Relaxed crystal structures

Li7VN4 (P42/nmc), relaxed in r2SCAN:
{"group": "P4_2/nmc", "origin": 2, "cell": {"a": 6.708, "c": 4.841}, "sites": [["Li", "2a", 0.75, 0.25, 0.75], ["Li", "4d", 0.25, 0.25, 0.1695], ["Li", "8f", 0.0135, 0.9865, 0.25], ["V", "2b", 0.75, 0.25, 0.25], ["N", "8g", 0.25, 0.5251, 0.9623]]}

Be2VN3 (Pna21), relaxed in r2SCAN:
{"group": "Pna2_1", "cell": {"a": 5.116, "b": 8.783, "c": 4.634}, "sites": [["V", "4a", 0.1699, 0.1615, 0], ["Be", "4a", 0.159, 0.506, 0.0043], ["Be", "4a", 0.1691, 0.8339, -0.0088], ["N", "4a", 0.1685, 0.1657, 0.3805], ["N", "4a", 0.164, 0.4972, 0.3807], ["N", "4a", 0.1709, 0.8388, 0.3733]]}

LiVN2 (I-42d), relaxed in HSE06:
{"group": "I-42d", "cell": {"a": 4.627, "c": 8.312}, "sites": [["V", "4a", 0, 0, 0], ["Li", "4b", 0, 0, 0.5], ["N", "8d", 0.1901, 0.25, 0.125]]}

VSiN3 (Cc), relaxed in r2SCAN:
{"group": "Cc", "cell": {"a": 9.4, "b": 5.694, "c": 5.054, "beta": 89.31}, "sites": [["Si", "4a", 0.1767, 0.1441, 0.2815], ["V", "4a", 0.8264, 0.1582, 0.2882], ["N", "4a", 0.2209, 0.1095, 0.6092], ["N", "4a", 0.7782, 0.1296, 0.6415], ["N", "4a", 0.9998, 0.1979, 0.2435]]}

Mg2VN3 (Cc), relaxed in r2SCAN:
{"group": "Cc", "cell": {"a": 5.545, "b": 9.876, "c": 5.561, "beta": 107.47}, "sites": [["V", "4a", 0, 0.0806, 0], ["Mg", "4a", -0.0108, 0.4133, -0.0093], ["Mg", "4a", -0.0049, 0.7518, -0.0091], ["N", "4a", 0.3317, 0.0836, 0.1018], ["N", "4a", 0.388, 0.4304, 0.1447], ["N", "4a", 0.3831, 0.7277, 0.102]]}

Mg2VN3 (Pna21), relaxed in r2SCAN:
{"group": "Pna2_1", "cell": {"a": 5.67, "b": 9.948, "c": 5.128}, "sites": [["V", "4a", 0.1814, 0.1685, 0], ["Mg", "4a", 0.1693, 0.4958, -0.0151], ["Mg", "4a", 0.1543, 0.8357, -0.0184], ["N", "4a", 0.1819, 0.1676, 0.3391], ["N", "4a", 0.1877, 0.5177, 0.393], ["N", "4a", 0.1371, 0.8181, 0.3937]]}
